Relaxed structures: In0.3125Ga0.6875As/Al0.125Ga0.875As0.8125Sb0.1875 on GaAs(001)

Each layer is strained to the substrate's lattice, and an alloy is one quasirandom cell.

A superlattice of the two layers (Al4As43Ga35In9Sb5), relaxed in r2SCAN:
96
Lattice="7.9917 0 0 0 7.9917 0 0 0 35.2213" pbc="T T T"
In 0.051 7.975 0.707
In 3.951 0.091 0.833
In 0.007 4.008 0.754
Ga 3.991 3.945 0.867
As 5.931 4.056 2.294
As 6.032 7.914 2.322
As 2.058 3.973 2.371
As 1.962 0.023 2.468
In 6.013 1.995 3.836
Ga 2.01 5.974 3.806
Ga 5.983 5.984 3.761
Ga 1.988 2.019 3.861
As 4.02 5.992 5.207
As 7.969 5.978 5.198
As 3.916 1.994 5.335
As 0.088 2.005 5.368
Ga 4.003 4.03 6.666
Ga 7.985 4.04 6.687
Ga 7.987 7.942 6.688
Ga 3.999 7.951 6.67
As 2.005 4.098 8.037
As 5.987 4 8.104
As 2.013 7.885 8.056
As 5.973 7.988 8.122
In 2.019 2.006 9.546
Ga 5.969 2.013 9.546
Ga 2.018 5.981 9.531
Ga 5.975 5.98 9.539
As 0.016 5.996 10.884
As 7.894 1.983 11.006
As 3.979 5.916 10.972
As 4.088 2.088 11.099
Ga 3.988 4.047 12.542
In 0.027 4.031 12.555
In 0.005 7.942 12.583
In 4 7.953 12.572
As 5.901 4.127 14.016
As 2.105 4.001 14.119
As 5.993 7.868 14.186
As 2.01 7.991 14.224
In 5.961 2.059 15.539
Ga 2.041 2.021 15.583
Ga 5.974 5.933 15.616
Ga 2.025 5.973 15.592
As 0.082 2.041 17.016
As 0.002 5.944 16.996
As 3.923 2.017 17.119
As 3.999 5.966 17.051
Al 7.913 0.008 18.336
Ga 0.036 3.984 18.472
Ga 3.964 4.009 18.527
Ga 4.058 7.97 18.45
As 6.03 0.026 19.88
As 6.018 3.971 19.858
Sb 1.958 7.987 19.936
As 1.975 3.986 19.962
Ga 6.072 5.971 21.239
Al 6.001 2.023 21.336
Ga 1.887 5.904 21.423
Ga 1.995 2.069 21.473
As 7.95 2.033 22.823
As 4.04 2.051 22.821
Sb 4.033 5.973 22.821
As 7.922 5.958 22.829
Ga 7.902 0.003 24.188
Ga 4.096 0.105 24.266
Ga 7.964 3.99 24.296
Ga 4.007 3.925 24.378
Sb 1.984 0.006 25.729
As 6.017 0.017 25.735
As 1.973 3.977 25.747
As 6.007 3.981 25.744
Ga 5.997 5.979 27.137
Ga 6.01 2.013 27.151
Ga 1.996 5.904 27.239
Ga 1.977 2.074 27.257
As 4.031 2.028 28.59
As 7.95 2.022 28.613
As 4.032 5.961 28.596
As 7.958 5.968 28.616
Ga 4.084 0.001 29.957
Al 7.89 0.013 29.978
Ga 4.031 3.992 30.053
Ga 7.953 3.979 30.052
As 1.992 3.961 31.425
Sb 2.012 0.029 31.477
As 5.983 0.031 31.489
As 5.997 3.98 31.499
Ga 1.935 5.876 32.883
Ga 6.036 5.994 32.866
Al 5.974 2.017 32.961
Ga 2.039 2.111 33.015
As 7.99 2.018 34.331
As 7.99 5.97 34.295
Sb 3.975 5.91 34.432
As 4.018 2.125 34.459
